Relaxed crystal structures

NaZnAlF6 (Imma), relaxed in r2SCAN:
{"group": "Imma", "cell": {"a": 6.971, "b": 7.121, "c": 10.021}, "sites": [["Na", "4b", 0, 0, 0.5], ["Al", "4a", 0, 0, 0], ["Zn", "4c", 0.25, 0.25, 0.25], ["F", "4e", 0, 0.25, 0.9571], ["F", "4e", 0, 0.25, 0.3506], ["F", "16j", 0.1856, 0.0414, 0.1203]]}

Na3Mg2Al2F13 (Cm), relaxed in r2SCAN:
{"group": "Im", "cell": {"a": 7.054, "b": 7.06, "c": 10.057, "beta": 88.38}, "sites": [["Na", "4b", 0.995, 0.232, 0.5], ["Na", "2a", 0.2349, 0, 0.735], ["Al", "4b", 0.0031, 0.2498, -0.0128], ["Mg", "2a", 0.2541, 0, 0.2372], ["Mg", "2a", 0.753, 0, 0.2363], ["F", "2a", -0.0027, 0, 0.9359], ["F", "2a", 0.5106, 0, 0.5386], ["F", "2a", -0.0004, 0, 0.3179], ["F", "2a", 0.5076, 0, 0.1491], ["F", "4b", 0.1838, 0.1929, 0.1016], ["F", "4b", 0.8233, 0.2093, 0.1133], ["F", "4b", 0.1884, 0.2888, 0.8625], ["F", "4b", 0.8226, 0.305, 0.8724], ["F", "2a", -0.0029, 0, 0.6241]]}

NaAlF4 (Cmcm), relaxed in r2SCAN:
{"group": "Cmcm", "cell": {"a": 3.635, "b": 10.937, "c": 7.053}, "sites": [["Na", "4c", 0, 0.7293, 0.25], ["Al", "4a", 0, 0, 0], ["F", "4b", 0, 0.5, 0], ["F", "4c", 0, 0.9541, 0.25], ["F", "8f", 0, 0.156, 0.0596]]}

NaAlF4 (C2/m), relaxed in r2SCAN:
{"group": "C2/m", "cell": {"a": 12.119, "b": 7.034, "c": 7.1, "beta": 125.01}, "sites": [["Na", "2c", 0, 0, 0.5], ["Na", "4f", 0.25, 0.25, 0.5], ["Al", "2a", 0, 0, 0], ["Al", "4e", 0.25, 0.25, 0], ["F", "4i", 0.1178, 0, 0.3054], ["F", "8j", 0.8332, 0.2162, 0.2984], ["F", "4i", 0.3016, 0, 0.0493], ["F", "8j", 0.0951, 0.185, -0.0258]]}

NaAlF4 (C2), relaxed in r2SCAN:
{"group": "C2", "cell": {"a": 12.238, "b": 7.008, "c": 6.094, "beta": 111.17}, "sites": [["Na", "2a", 0, 0, 0], ["Na", "4c", 0.2459, 0.7025, 0.9648], ["Al", "2b", 0, 0.2038, 0.5], ["Al", "4c", 0.2494, 0.949, 0.5017], ["F", "4c", 0.0703, 0.1964, 0.8056], ["F", "4c", 0.0978, 0.0131, 0.464], ["F", "4c", 0.1037, 0.384, 0.4791], ["F", "4c", 0.1959, 0.9219, 0.1882], ["F", "4c", 0.2093, 0.4789, 0.1944], ["F", "4c", 0.2162, 0.6981, 0.5402]]}

NaMgAlF6 (P-6c2), relaxed in r2SCAN:
{"group": "P-6c2", "cell": {"a": 5.027, "c": 9.945}, "sites": [["Na", "2b", 0, 0, 0.25], ["Mg", "2c", "1/3", "2/3", 0], ["Al", "2e", "2/3", "1/3", 0], ["F", "12l", 0.3781, 0.0249, 0.1018]]}
